Relaxed point defects in Lu3CuGeS7 (P63)

Each is one defect in a periodic cell, named by the atoms that it adds and removes. Nearby atoms may have rearranged, and its site needn't be the most stable one. Unless it was free, the lattice is the bulk crystal's, which may come from another functional.

S in place of one Lu atom (Cu4Ge4Lu11S29, charge -2, atomic moments summing to 0.8 μB), loosely relaxed in r2SCAN:
48
Lattice="9.5959 0 0 4.7979 8.3103 0 0 0 11.8775" pbc="T T T"
S 4.996 6.211 0.331
Cu 9.598 0.134 0.494
S 1.967 1.135 0.48
S 8.142 1.812 0.904
S 9.989 7.508 1.459
S 11.309 4.346 1.633
S 7.732 4.889 1.594
S 4.856 2.785 1.718
Ge 9.645 5.537 2.471
Lu 2.446 1.877 2.93
Lu 5.238 5.392 2.902
Lu 6.975 1.291 3.249
S 12.693 7.119 3.397
S 6.832 7.462 3.407
Cu 0.07 0.085 3.609
S 9.5 2.28 3.596
S 4.576 0.863 4.458
S 3.237 4.049 4.451
S 6.646 3.678 4.572
S 9.632 5.603 4.714
Ge 4.786 2.844 5.459
Lu 11.999 6.526 5.923
Lu 7.572 7.12 5.916
Lu 9.266 2.997 6.133
S 7.565 0.911 6.184
S 1.872 1.273 6.335
S 5.023 6.174 6.338
Cu 9.608 0.061 6.474
S 11.217 4.402 7.449
S 9.813 7.584 7.408
S 7.757 4.841 7.485
S 4.754 2.795 7.665
Ge 9.614 5.616 8.447
Lu 6.782 1.224 8.802
Lu 2.311 1.808 8.893
S 9.3 2.185 8.898
Lu 5.158 5.319 8.901
S 12.569 6.943 9.098
Cu 9.513 0.016 9.248
S 6.734 7.431 9.316
S 4.507 0.807 10.351
S 6.592 3.57 10.385
S 3.153 3.933 10.408
S 9.567 5.492 10.611
S 7.576 0.482 11.331
Ge 4.799 2.766 11.371
Lu 11.895 6.198 11.729
Lu 7.682 7.072 11.852

S in place of one Lu atom (Cu4Ge4Lu11S29, charge -4, atomic moments summing to 0.7 μB), relaxed in r2SCAN:
48
Lattice="9.5959 0 0 4.7979 8.3103 0 0 0 11.8775" pbc="T T T"
S 4.933 6.29 0.326
S 2.235 1.171 0.477
Cu 0.362 0.107 0.908
S 8.286 1.547 0.927
S 7.685 4.871 1.534
S 9.944 7.446 1.453
S 11.313 4.352 1.594
S 4.948 2.857 1.936
Ge 9.602 5.484 2.437
Lu 2.536 1.893 2.919
Lu 5.207 5.396 2.854
Lu 7.001 1.406 3.214
S 6.83 7.467 3.431
S 12.653 7.162 3.459
Cu 0.07 0.1 3.641
S 9.553 2.307 3.604
S 4.614 0.859 4.482
S 3.237 4.085 4.477
S 6.692 3.736 4.622
S 9.611 5.591 4.692
Ge 4.811 2.866 5.432
Lu 11.994 6.526 5.941
Lu 7.548 7.082 5.933
Lu 9.259 2.995 6.123
S 7.569 0.936 6.205
S 1.88 1.268 6.324
S 5.013 6.179 6.347
Cu 9.608 0.071 6.453
S 9.812 7.53 7.331
S 11.205 4.373 7.422
S 7.764 4.806 7.471
S 4.754 2.817 7.629
Ge 9.609 5.596 8.428
Lu 6.786 1.277 8.838
Lu 2.318 1.876 8.869
Lu 5.079 5.294 8.923
S 9.311 2.17 8.985
S 12.543 6.973 9.046
Cu 9.499 0 9.193
S 6.697 7.384 9.25
S 4.418 0.713 10.05
S 6.549 3.61 10.316
S 3.162 3.945 10.39
S 9.566 5.458 10.589
Ge 4.828 2.575 11.403
S 7.003 0.663 11.469
Lu 11.885 6.27 11.674
Lu 7.684 7.072 11.76

S in place of one Cu atom (Cu3Ge4Lu12S29, charge +3), loosely relaxed in r2SCAN:
48
Lattice="9.5959 0 0 4.7979 8.3103 0 0 0 11.8775" pbc="T T T"
S 7.83 0.817 0.433
S 1.588 1.13 0.428
S 4.977 6.369 0.42
S 4.806 8.306 1.227
S 11.16 4.305 1.442
S 9.863 7.523 1.444
S 7.728 4.775 1.469
S 4.794 2.761 1.74
Ge 9.588 5.544 2.455
Lu 6.831 1.219 3.1
Lu 2.439 1.799 3.102
Lu 5.164 5.297 3.099
S 12.579 7.012 3.323
S 6.814 7.392 3.322
S 9.394 2.186 3.352
Cu 4.789 8.29 3.694
S 4.58 0.763 4.487
S 6.646 3.569 4.523
S 3.188 3.963 4.491
S 9.6 5.538 4.659
Ge 4.796 2.758 5.458
Lu 9.244 2.997 5.908
Lu 11.95 6.517 5.878
Lu 7.571 7.095 5.885
S 7.598 0.908 6.226
S 1.81 1.275 6.229
S 4.999 6.13 6.213
Cu 0.009 0.01 6.43
S 11.219 4.353 7.401
S 7.742 4.739 7.429
S 9.814 7.558 7.396
S 4.789 2.761 7.663
Ge 9.598 5.555 8.3
Lu 2.42 1.807 8.747
Lu 5.165 5.322 8.743
Lu 6.817 1.184 8.752
S 9.39 2.173 9.222
S 6.788 7.401 9.235
S 12.592 7.031 9.262
Cu 14.384 8.297 9.351
S 4.564 0.77 10.439
S 6.638 3.543 10.447
S 3.204 3.963 10.441
S 9.599 5.545 10.522
Ge 4.796 2.753 11.412
Lu 9.184 3.176 11.703
Lu 11.833 6.38 11.72
Lu 7.745 7.061 11.715

S in place of one Cu atom (Cu3Ge4Lu12S29, charge +2, atomic moments summing to 0.7 μB), relaxed in r2SCAN:
48
Lattice="9.5959 0 0 4.7979 8.3103 0 0 0 11.8775" pbc="T T T"
S 7.663 0.898 0.421
S 1.775 1.242 0.419
S 4.975 6.178 0.408
S 4.809 8.3 0.895
S 11.164 4.326 1.46
S 7.734 4.776 1.489
S 9.847 7.529 1.461
S 4.789 2.757 1.738
Ge 9.589 5.551 2.47
Lu 6.838 1.215 3.073
Lu 2.435 1.778 3.077
Lu 5.148 5.31 3.073
S 9.396 2.184 3.347
S 12.573 7.017 3.336
S 6.811 7.384 3.339
Cu 4.788 8.289 3.508
S 4.586 0.762 4.49
S 6.64 3.571 4.518
S 3.186 3.955 4.488
S 9.597 5.54 4.675
Ge 4.795 2.757 5.459
Lu 9.247 2.991 5.897
Lu 11.951 6.524 5.876
Lu 7.56 7.094 5.895
S 7.602 0.915 6.263
S 1.81 1.27 6.266
S 4.99 6.127 6.25
Cu 0.007 0.007 6.409
S 11.215 4.351 7.41
S 7.747 4.734 7.442
S 9.816 7.552 7.41
S 4.791 2.76 7.668
Ge 9.599 5.552 8.326
Lu 6.829 1.197 8.797
Lu 2.425 1.798 8.793
Lu 5.158 5.321 8.79
S 9.398 2.171 9.263
S 12.594 7.037 9.288
S 6.789 7.395 9.261
Cu 4.793 8.295 9.375
S 4.578 0.769 10.427
S 6.635 3.559 10.445
S 3.198 3.958 10.424
S 9.599 5.542 10.55
Ge 4.793 2.756 11.406
Lu 7.716 7.075 11.749
Lu 9.189 3.144 11.755
Lu 11.851 6.408 11.759

S in place of one Ge atom (Cu4Ge3Lu12S29, charge +2), loosely relaxed in r2SCAN:
48
Lattice="9.5959 0 0 4.7979 8.3103 0 0 0 11.8775" pbc="T T T"
S 7.578 0.868 0.431
S 1.788 1.326 0.439
S 5.046 6.146 0.428
Cu 9.609 0.028 0.635
S 11.068 4.38 1.499
S 7.838 4.81 1.538
S 9.797 7.406 1.515
S 4.8 2.761 1.748
S 9.575 5.547 2.385
Lu 6.893 1.263 3.028
Lu 2.447 1.727 3.035
Lu 5.093 5.345 3.037
S 12.561 7.046 3.346
S 9.422 2.17 3.362
S 6.789 7.39 3.356
Cu 14.376 8.283 3.536
S 4.617 0.761 4.48
S 6.64 3.595 4.514
S 3.182 3.944 4.479
S 9.59 5.536 4.49
Ge 4.801 2.758 5.456
Lu 9.223 2.945 5.918
Lu 12 6.541 5.899
Lu 7.53 7.138 5.913
S 7.603 0.91 6.302
S 1.81 1.28 6.298
S 4.996 6.137 6.272
Cu 0.012 0.013 6.492
S 11.175 4.379 7.359
S 7.769 4.753 7.405
S 9.808 7.526 7.374
S 4.795 2.763 7.675
Ge 9.592 5.56 8.391
Lu 2.438 1.788 8.849
Lu 5.158 5.311 8.837
Lu 6.83 1.203 8.856
S 9.402 2.167 9.232
S 6.791 7.403 9.229
S 12.599 7.033 9.254
Cu 4.793 8.294 9.464
S 3.197 3.962 10.44
S 4.589 0.753 10.453
S 6.65 3.58 10.473
S 9.601 5.543 10.609
Ge 4.803 2.757 11.413
Lu 9.186 2.932 11.747
Lu 7.525 7.169 11.745
Lu 12.036 6.506 11.758

Lu in place of one S atom (Cu4Ge4Lu13S27, charge +1), loosely relaxed in r2SCAN:
48
Lattice="9.5959 0 0 4.7979 8.3103 0 0 0 11.8775" pbc="T T T"
Lu 12.141 6.66 0.419
S 7.911 1.263 0.53
S 2.088 1.081 0.654
S 5.308 6.054 0.685
Cu 4.962 8.285 0.738
Lu 7.012 3.949 0.956
S 9.847 7.514 1.412
S 4.8 2.676 1.628
S 11.315 4.413 1.61
Ge 9.319 5.408 2.337
Lu 6.893 1.218 3.122
Lu 2.426 1.813 3.175
S 12.576 7.148 3.257
S 9.41 2.311 3.383
Lu 5.019 5.597 3.423
Cu 9.614 0.117 3.499
S 6.819 7.434 3.503
S 6.673 3.703 4.277
S 4.64 0.84 4.428
S 3.169 4 4.482
S 9.616 5.646 4.64
Ge 4.846 2.837 5.351
Lu 11.812 6.552 5.843
Lu 9.333 3.201 5.969
Lu 7.666 7.048 6.034
S 1.842 1.298 6.075
S 7.643 1.039 6.153
S 4.918 6.192 6.19
Cu 9.611 0.081 6.321
S 9.926 7.67 7.326
S 11.308 4.448 7.375
S 7.795 4.777 7.488
S 4.876 2.838 7.56
Lu 2.422 1.828 8.511
Lu 6.846 1.156 8.7
Lu 5.077 5.374 8.698
Ge 9.712 5.696 8.662
S 9.415 2.171 9.103
S 6.748 7.399 9.074
Cu 9.597 0.026 9.536
S 12.605 7.043 9.637
S 4.525 0.671 10.149
S 6.231 3.478 10.328
S 2.849 3.773 10.394
Ge 4.455 2.55 11.29
S 8.748 4.912 11.261
Lu 7.821 7.247 11.542
Lu 10.132 2.865 11.623

Lu in place of one S atom (Cu4Ge4Lu13S27, charge +3), loosely relaxed in r2SCAN:
48
Lattice="9.5959 0 0 4.7979 8.3103 0 0 0 11.8775" pbc="T T T"
Lu 11.989 6.455 0.222
S 7.928 1.446 0.531
S 2.009 1.117 0.673
S 5.307 6.062 0.66
Cu 4.855 8.293 0.75
Lu 6.991 3.934 1.011
S 9.86 7.53 1.458
S 11.26 4.365 1.644
S 4.815 2.75 1.715
Ge 9.324 5.435 2.333
Lu 6.855 1.154 3.117
Lu 2.372 1.704 3.246
S 12.532 7.08 3.275
S 9.378 2.219 3.448
Lu 4.94 5.496 3.413
Cu 9.565 0.026 3.526
S 6.768 7.346 3.487
S 6.644 3.631 4.363
S 4.621 0.757 4.524
S 3.105 3.921 4.58
S 9.549 5.557 4.626
Ge 4.817 2.774 5.424
Lu 11.794 6.547 5.831
Lu 9.284 3.038 5.963
Lu 7.57 7.023 5.99
S 1.803 1.24 6.163
S 4.894 6.126 6.224
S 7.588 0.928 6.256
Cu 9.578 0.008 6.384
S 11.252 4.422 7.462
S 7.74 4.691 7.519
S 9.824 7.519 7.511
S 4.868 2.792 7.635
Ge 9.582 5.509 8.457
Lu 2.482 1.734 8.606
Lu 6.9 1.185 8.808
Lu 5.012 5.384 8.769
S 9.463 2.167 9.14
S 6.767 7.37 9.166
Cu 0.043 0.025 9.624
S 12.621 7.084 9.576
S 4.594 0.729 10.288
S 6.414 3.609 10.374
S 2.973 3.828 10.434
S 9.573 5.46 10.713
Ge 4.594 2.645 11.348
Lu 10.152 2.926 11.577
Lu 7.784 7.289 11.642

Lu in place of one S atom (Cu4Ge4Lu13S27, charge +5), loosely relaxed in r2SCAN:
48
Lattice="9.5959 0 0 4.7979 8.3103 0 0 0 11.8775" pbc="T T T"
S 1.824 1.353 0.096
S 4.959 6.229 0.286
S 9.897 7.647 1.273
Cu 5.312 8.215 1.26
S 7.717 5.074 1.459
S 10.931 4.077 1.578
S 8.397 1.435 1.658
S 4.876 2.772 1.683
Lu 2.597 1.75 2.622
Ge 10.249 5.963 2.652
Lu 5.145 5.333 2.803
Lu 6.34 0.935 3.085
Lu 8.6 3.527 3.116
S 12.35 6.805 3.206
S 6.34 7.689 3.383
Cu 9.203 0.462 3.724
S 6.406 3.512 4.42
S 3.022 3.834 4.388
S 4.258 0.647 4.525
S 9.49 5.435 4.727
Ge 4.558 2.664 5.444
S 7.821 0.947 5.586
Lu 12.03 6.33 5.856
Lu 7.516 7.083 6.042
S 4.994 6.008 6.237
Cu 4.819 8.196 6.274
S 1.828 1.18 6.503
Lu 9.499 2.836 6.597
S 9.953 7.563 7.317
S 7.857 4.753 7.45
S 4.782 2.711 7.625
S 11.399 4.391 7.58
Ge 9.712 5.612 8.364
Lu 6.732 1.113 8.71
Lu 5.145 5.266 8.827
Lu 2.488 1.694 9.014
S 9.333 2.105 9.114
S 6.816 7.325 9.103
S 12.598 7.07 9.29
Cu 4.826 8.249 9.3
S 4.712 0.681 10.42
S 6.689 3.409 10.362
S 3.261 3.922 10.414
S 9.613 5.565 10.571
Ge 4.85 2.691 11.366
Lu 9.137 3.103 11.575
Lu 7.574 7.151 11.608
Lu 12.026 6.224 11.659

Lu in place of one S atom (Cu4Ge4Lu13S27, charge -1), loosely relaxed in r2SCAN:
48
Lattice="9.5959 0 0 4.7979 8.3103 0 0 0 11.8775" pbc="T T T"
Lu 11.964 6.426 0.023
S 1.856 1.17 0.238
S 7.613 0.936 0.25
S 4.976 6.196 0.435
Cu 9.595 0.114 0.756
S 9.76 7.789 1.149
S 11.102 4.188 1.274
S 7.736 4.823 1.394
S 4.828 2.827 1.691
Lu 2.584 1.742 2.745
Lu 6.66 1.075 2.75
Lu 5.228 5.246 2.924
Ge 8.989 6.595 2.886
Lu 9.518 3.865 3.236
S 12.839 7.211 3.358
Cu 9.546 0.782 3.479
S 6.758 7.39 3.473
S 7.066 3.306 4.153
S 2.688 3.952 4.227
S 4.596 0.669 4.364
Ge 4.784 2.915 5.343
S 9.511 5.268 5.326
Lu 11.913 6.386 5.793
S 4.968 5.899 6.193
Lu 7.534 6.941 6.176
S 7.635 0.742 6.398
S 1.831 1.112 6.387
Cu 4.831 8.12 6.389
Lu 9.333 2.761 6.472
S 9.876 7.492 7.483
S 11.362 4.289 7.611
S 4.819 2.654 7.718
S 7.717 4.596 7.669
Ge 9.656 5.493 8.415
Lu 5.086 5.163 8.811
Lu 6.812 1.127 8.916
Lu 2.52 1.779 8.891
S 6.787 7.29 9.115
S 9.42 2.103 9.183
Cu 4.821 8.22 9.349
S 12.61 6.984 9.378
S 4.557 0.747 10.331
S 6.623 3.541 10.409
S 3.224 3.943 10.416
S 9.625 5.542 10.606
Ge 4.798 2.721 11.363
Lu 9.181 3.061 11.681
Lu 7.541 7.029 11.653

Lu in place of one S atom (Cu4Ge4Lu13S27, charge +2, atomic moments summing to 0.7 μB), loosely relaxed in r2SCAN:
48
Lattice="9.5959 0 0 4.7979 8.3103 0 0 0 11.8775" pbc="T T T"
Lu 12.123 6.724 0.436
S 7.972 1.39 0.507
S 5.345 6.122 0.612
Cu 0.185 0.049 0.721
S 2.116 1.191 0.697
Lu 7.105 4.006 0.751
S 9.861 7.6 1.47
S 11.349 4.473 1.601
S 4.916 2.83 1.662
Ge 9.352 5.454 2.311
Lu 6.887 1.26 3.099
Lu 2.423 1.753 3.257
Lu 4.99 5.509 3.328
S 12.581 7.152 3.254
S 9.42 2.285 3.405
Cu 9.617 0.087 3.497
S 6.799 7.372 3.466
S 6.657 3.68 4.387
S 4.654 0.804 4.475
S 3.142 3.972 4.525
S 9.59 5.602 4.618
Ge 4.83 2.81 5.398
Lu 11.786 6.551 5.827
Lu 9.297 3.1 5.944
Lu 7.602 7.012 5.98
S 1.819 1.247 6.098
S 7.601 0.956 6.196
S 4.884 6.155 6.193
Cu 9.588 0.038 6.352
S 11.269 4.416 7.402
S 7.725 4.704 7.444
S 9.83 7.562 7.443
S 4.829 2.789 7.595
Lu 2.439 1.714 8.545
Ge 9.568 5.515 8.521
Lu 6.85 1.151 8.733
Lu 4.95 5.372 8.722
S 9.439 2.151 9.118
S 6.713 7.36 9.141
Cu 9.571 0.004 9.597
S 12.543 7.059 9.66
S 4.561 0.682 10.221
S 6.285 3.514 10.244
S 2.928 3.783 10.343
S 8.981 5.138 11.032
Ge 4.523 2.595 11.31
Lu 10.223 2.963 11.578
Lu 7.8 7.332 11.638

Lu in place of one S atom (Cu4Ge4Lu13S27, charge +6, atomic moments summing to 0.8 μB), loosely relaxed in r2SCAN:
48
Lattice="9.5959 0 0 4.7979 8.3103 0 0 0 11.8775" pbc="T T T"
S 1.77 1.339 0.084
S 4.919 6.257 0.229
Cu 5.25 8.188 1.247
S 7.598 5.028 1.324
S 10.018 7.626 1.261
S 4.864 2.725 1.647
S 10.985 4.169 1.565
S 8.647 1.504 1.931
Lu 2.555 1.792 2.632
Lu 5.153 5.257 2.75
Ge 10.528 6.054 2.717
Lu 6.378 0.978 3.086
Lu 8.616 3.752 3.096
S 6.284 7.693 3.332
S 12.497 6.887 3.352
Cu 9.243 0.501 4.026
S 6.463 3.465 4.42
S 3.06 3.862 4.357
S 4.259 0.641 4.472
S 9.553 5.541 4.704
Ge 4.555 2.655 5.417
S 7.702 0.861 5.839
Lu 12.026 6.347 5.99
Lu 7.489 7.089 6.014
S 5.009 5.993 6.227
S 1.79 1.201 6.425
Cu 4.799 8.176 6.452
Lu 9.406 2.812 6.608
S 9.866 7.543 7.34
S 7.795 4.741 7.416
S 4.753 2.698 7.593
S 11.329 4.335 7.574
Ge 9.646 5.576 8.341
Lu 6.718 1.094 8.628
Lu 5.195 5.229 8.8
Lu 2.47 1.706 8.947
S 9.319 2.085 9.138
S 12.599 7.01 9.137
S 6.808 7.333 9.092
Cu 4.808 8.225 9.285
S 6.689 3.352 10.322
S 4.68 0.657 10.383
S 3.261 3.887 10.394
S 9.572 5.528 10.545
Ge 4.855 2.654 11.33
Lu 11.985 6.199 11.513
Lu 9.086 3.122 11.595
Lu 7.628 7.167 11.581

Lu in place of one S atom (Cu4Ge4Lu13S27, charge +4, atomic moments summing to 0.7 μB), loosely relaxed in r2SCAN:
48
Lattice="9.5959 0 0 4.7979 8.3103 0 0 0 11.8775" pbc="T T T"
S 1.834 1.347 0.087
S 4.918 6.256 0.248
S 10.101 7.758 1.062
Cu 5.331 8.19 1.248
S 7.631 5.099 1.332
S 11.003 4.172 1.523
S 4.84 2.769 1.646
S 8.62 1.537 1.91
Lu 2.539 1.775 2.624
Ge 10.233 6.126 2.628
Lu 5.118 5.341 2.753
Lu 6.375 1 3.02
Lu 8.671 3.791 3.085
S 12.364 6.873 3.33
S 6.34 7.659 3.386
Cu 9.165 0.358 3.894
S 6.453 3.489 4.376
S 3.067 3.851 4.351
S 4.281 0.625 4.458
S 9.542 5.269 5.002
Ge 4.588 2.652 5.388
S 7.711 0.878 5.844
Lu 11.981 6.334 5.941
Lu 7.499 7.015 6.046
S 4.977 5.988 6.271
S 1.804 1.177 6.425
Cu 4.8 8.178 6.384
Lu 9.44 2.854 6.55
S 9.874 7.52 7.361
S 7.762 4.695 7.542
S 4.772 2.697 7.571
S 11.363 4.336 7.625
Ge 9.653 5.555 8.377
Lu 6.767 1.1 8.611
Lu 5.194 5.249 8.842
Lu 2.454 1.733 8.928
S 9.341 2.098 9.131
S 6.806 7.343 9.092
S 12.583 7.042 9.234
Cu 4.808 8.232 9.316
S 4.654 0.701 10.274
S 6.705 3.333 10.367
S 3.284 3.903 10.365
S 9.584 5.518 10.57
Ge 4.84 2.647 11.328
Lu 9.159 3.084 11.617
Lu 12.001 6.17 11.617
Lu 7.653 7.218 11.574

Lu in place of one S atom (Cu4Ge4Lu13S27, charge -2, atomic moments summing to 0.5 μB), loosely relaxed in r2SCAN:
48
Lattice="9.5959 0 0 4.7979 8.3103 0 0 0 11.8775" pbc="T T T"
Lu 11.965 6.415 0.001
S 7.586 0.874 0.132
S 1.868 1.176 0.182
S 4.974 6.239 0.477
Cu 9.593 0.167 0.801
S 9.777 7.792 1.131
S 11.121 4.19 1.285
S 7.727 4.852 1.426
S 4.824 2.854 1.705
Lu 6.711 1.109 2.655
Lu 2.536 1.767 2.725
Ge 8.997 6.644 2.915
Lu 5.238 5.275 2.957
Lu 9.489 3.843 3.228
S 12.821 7.23 3.38
Cu 9.528 0.854 3.477
S 6.748 7.425 3.504
S 7.093 3.271 4.199
S 2.682 3.937 4.248
S 4.622 0.711 4.309
Ge 4.792 2.925 5.313
S 9.505 5.305 5.307
Lu 11.903 6.396 5.805
S 4.965 5.894 6.175
Lu 7.523 6.924 6.198
S 7.633 0.72 6.447
S 1.859 1.09 6.434
Lu 9.33 2.753 6.385
Cu 4.838 8.127 6.366
S 9.865 7.474 7.502
S 11.342 4.265 7.592
S 4.823 2.64 7.716
S 7.714 4.564 7.658
Ge 9.644 5.462 8.413
Lu 5.102 5.14 8.794
Lu 2.5 1.784 8.917
Lu 6.832 1.121 8.959
S 6.785 7.261 9.125
S 9.422 2.092 9.205
S 12.623 6.946 9.346
Cu 4.821 8.206 9.338
S 4.547 0.742 10.319
S 6.625 3.543 10.426
S 3.241 3.961 10.415
S 9.619 5.505 10.609
Ge 4.796 2.717 11.373
Lu 7.557 7.029 11.655
Lu 9.173 3.017 11.752

Lu in place of one Ge atom (Cu4Ge3Lu13S28, charge -1), loosely relaxed in r2SCAN:
48
Lattice="9.5959 0 0 4.7979 8.3103 0 0 0 11.8775" pbc="T T T"
S 7.634 0.955 0.338
S 1.825 1.224 0.339
S 4.937 6.142 0.327
Cu 0.007 0.012 0.545
S 11.339 4.281 1.335
S 9.808 7.702 1.334
S 7.621 4.659 1.379
S 4.798 2.771 1.692
Lu 9.605 5.56 2.614
Lu 5.163 5.286 2.847
Lu 6.809 1.226 2.857
Lu 2.451 1.807 2.855
S 9.434 2.19 3.378
S 12.534 7.056 3.392
S 6.799 7.347 3.372
Cu 4.788 8.285 3.542
S 4.584 0.773 4.42
S 3.204 3.959 4.414
S 6.645 3.574 4.455
S 9.597 5.536 5.086
Ge 4.801 2.761 5.395
Lu 9.288 2.993 5.992
Lu 11.93 6.567 5.992
Lu 7.535 7.056 5.991
S 7.61 0.937 6.338
S 1.824 1.255 6.334
S 4.967 6.13 6.333
Cu 0.009 0.014 6.504
S 11.239 4.343 7.52
S 7.726 4.711 7.546
S 9.792 7.58 7.518
S 4.792 2.76 7.609
Ge 9.593 5.551 8.428
Lu 6.83 1.217 8.872
Lu 2.442 1.793 8.868
Lu 5.155 5.314 8.872
S 9.413 2.171 9.266
S 12.576 7.049 9.275
S 6.785 7.385 9.272
Cu 4.789 8.292 9.456
S 4.579 0.803 10.335
S 3.227 3.952 10.33
S 6.628 3.553 10.367
S 9.593 5.543 10.629
Ge 4.803 2.763 11.354
Lu 9.27 3.024 11.833
Lu 11.913 6.542 11.826
Lu 7.565 7.063 11.841

Cu in place of one S atom (Cu5Ge4Lu12S27, charge +1), loosely relaxed in r2SCAN:
48
Lattice="9.5959 0 0 4.7979 8.3103 0 0 0 11.8775" pbc="T T T"
Lu 11.945 6.488 0.09
S 7.685 0.854 0.418
S 1.886 1.291 0.43
S 5.19 6.092 0.55
Cu 4.904 8.274 0.644
Cu 7.017 4.569 1.033
S 11.046 4.333 1.503
S 9.692 7.438 1.453
S 5.123 2.954 1.705
Ge 9.114 5.35 2.231
Lu 6.834 1.223 2.961
Lu 2.356 1.716 3.034
Lu 4.978 5.397 3.191
S 9.352 2.159 3.328
S 12.482 7.032 3.279
S 6.72 7.37 3.413
Cu 14.307 8.283 3.5
S 4.578 0.752 4.431
S 6.598 3.587 4.485
S 3.106 3.886 4.49
S 9.439 5.484 4.528
Ge 4.775 2.728 5.433
Lu 11.814 6.5 5.797
Lu 9.218 3.009 5.869
Lu 7.53 7.04 5.931
S 4.89 6.1 6.24
S 7.581 0.903 6.29
S 1.783 1.245 6.266
Cu 14.369 8.295 6.429
S 11.175 4.359 7.393
S 9.802 7.504 7.415
S 7.728 4.691 7.481
S 4.831 2.747 7.656
Ge 9.576 5.524 8.412
Lu 2.472 1.81 8.779
Lu 5.151 5.325 8.802
Lu 6.928 1.176 8.858
S 6.82 7.411 9.157
S 9.458 2.148 9.266
S 12.617 7.033 9.392
Cu 4.833 8.272 9.522
S 4.646 0.814 10.368
S 3.253 3.977 10.405
S 6.736 3.676 10.58
S 9.621 5.524 10.629
Ge 4.843 2.785 11.374
Lu 7.656 7.256 11.666
Lu 9.36 2.904 11.797

Cu in place of one S atom (Cu5Ge4Lu12S27, charge +3), loosely relaxed in r2SCAN:
48
Lattice="9.5959 0 0 4.7979 8.3103 0 0 0 11.8775" pbc="T T T"
Lu 11.97 6.431 0.012
S 1.84 1.301 0.343
S 7.673 0.795 0.36
S 5.232 6.066 0.581
Cu 4.897 8.248 0.602
Cu 7.078 4.642 1.013
S 11.082 4.34 1.541
S 9.766 7.44 1.473
S 4.954 2.89 1.735
Ge 9.15 5.365 2.25
Lu 6.742 1.153 2.883
Lu 2.407 1.837 2.892
S 9.31 2.169 3.242
Lu 5.014 5.372 3.218
S 12.55 7.036 3.323
S 6.752 7.416 3.362
Cu 9.563 0.018 3.496
S 4.516 0.73 4.484
S 6.602 3.51 4.466
S 3.095 3.884 4.546
S 9.459 5.492 4.53
Ge 4.77 2.717 5.47
Lu 9.155 3.062 5.81
Lu 11.813 6.43 5.819
Lu 7.62 7.109 5.878
S 4.965 6.082 6.182
S 7.607 0.884 6.316
S 1.7 1.247 6.305
Cu 4.753 8.224 6.515
S 11.139 4.333 7.396
S 7.72 4.764 7.456
S 9.842 7.531 7.462
S 4.822 2.74 7.677
Ge 9.581 5.532 8.429
Lu 2.444 1.856 8.837
Lu 5.204 5.305 8.781
Lu 6.886 1.174 8.896
S 6.781 7.447 9.186
S 9.419 2.13 9.28
S 12.627 6.988 9.319
Cu 14.37 8.271 9.603
S 4.622 0.83 10.38
S 3.287 4.023 10.399
S 6.748 3.662 10.631
S 9.613 5.521 10.641
Ge 4.831 2.797 11.4
Lu 7.713 7.288 11.674
Lu 9.334 2.896 11.813

Cu in place of one S atom (Cu5Ge4Lu12S27, charge -1), relaxed in r2SCAN:
48
Lattice="9.5959 0 0 4.7979 8.3103 0 0 0 11.8775" pbc="T T T"
Lu 9.41 2.922 0.09
S 7.745 0.862 0.369
S 1.829 1.237 0.453
S 5.345 5.961 0.553
Cu 4.899 8.131 0.613
S 9.895 7.6 1.414
S 11.26 4.482 1.483
S 4.666 2.716 1.711
Cu 7.215 5.155 1.828
Ge 9.439 5.562 2.295
Lu 6.747 1.273 2.856
Lu 2.541 1.644 3.086
Lu 4.692 5.269 3.113
S 9.493 2.169 3.195
S 6.747 7.28 3.349
S 12.49 7.158 3.416
Cu 14.375 8.286 3.454
S 6.839 3.841 3.676
S 4.67 0.781 4.473
S 3.054 3.822 4.566
S 9.628 5.6 4.588
Ge 5.102 2.904 5.515
Lu 9.359 3.06 5.692
Lu 11.857 6.589 5.906
Lu 7.536 7.013 5.863
S 7.623 1.069 6.332
S 1.789 1.192 6.297
S 4.913 6.088 6.276
Cu 14.346 8.296 6.446
S 11.17 4.355 7.401
S 7.726 4.634 7.393
S 9.738 7.503 7.431
S 4.726 2.719 7.902
Ge 9.539 5.495 8.381
Lu 2.467 1.756 8.836
Lu 6.882 1.33 8.913
Lu 5.119 5.225 8.85
S 6.784 7.341 9.236
S 12.572 7.068 9.276
S 9.476 2.161 9.416
Cu 4.805 8.261 9.507
S 4.601 0.768 10.414
S 3.172 4.013 10.446
S 6.669 3.566 10.574
S 9.585 5.495 10.624
Ge 4.753 2.771 11.396
Lu 7.721 7.262 11.725
Lu 11.938 6.531 11.803

Cu in place of one S atom (Cu5Ge4Lu12S27, charge -3), relaxed in r2SCAN:
48
Lattice="9.5959 0 0 4.7979 8.3103 0 0 0 11.8775" pbc="T T T"
Lu 9.444 2.951 0.238
S 7.763 0.852 0.397
S 1.831 1.247 0.469
S 5.437 5.945 0.522
Cu 4.911 8.101 0.618
S 9.912 7.671 1.52
S 4.679 2.708 1.648
S 11.45 4.525 1.628
Cu 7.246 5.164 1.832
Ge 9.497 5.56 2.308
Lu 6.748 1.265 2.858
Lu 4.635 5.261 3.026
Lu 2.564 1.679 3.077
S 9.513 2.203 3.178
S 6.761 7.294 3.347
Cu 0.004 0.001 3.465
S 12.513 7.198 3.518
S 6.809 3.845 3.607
S 4.673 0.814 4.432
S 3.13 3.805 4.557
S 9.673 5.614 4.6
Ge 5.161 2.909 5.508
Lu 9.367 3.121 5.708
Lu 7.617 6.992 5.858
Lu 11.818 6.527 6.004
S 1.796 1.161 6.249
S 7.631 1.119 6.306
S 4.861 6.11 6.284
Cu 9.532 0.002 6.43
S 7.576 4.58 7.077
S 11.158 4.287 7.344
S 9.758 7.545 7.344
S 4.696 2.709 7.856
Ge 9.382 5.425 8.46
Lu 6.845 1.293 8.836
Lu 2.405 1.803 8.756
Lu 5.152 5.209 8.775
S 6.797 7.312 9.241
S 12.538 7.067 9.287
S 9.447 2.159 9.477
Cu 4.803 8.246 9.512
S 4.57 0.754 10.362
S 3.172 4.038 10.396
S 6.662 3.527 10.497
S 9.523 5.433 11.111
Ge 4.739 2.768 11.326
Lu 11.788 6.528 11.815
Lu 7.769 7.268 11.764
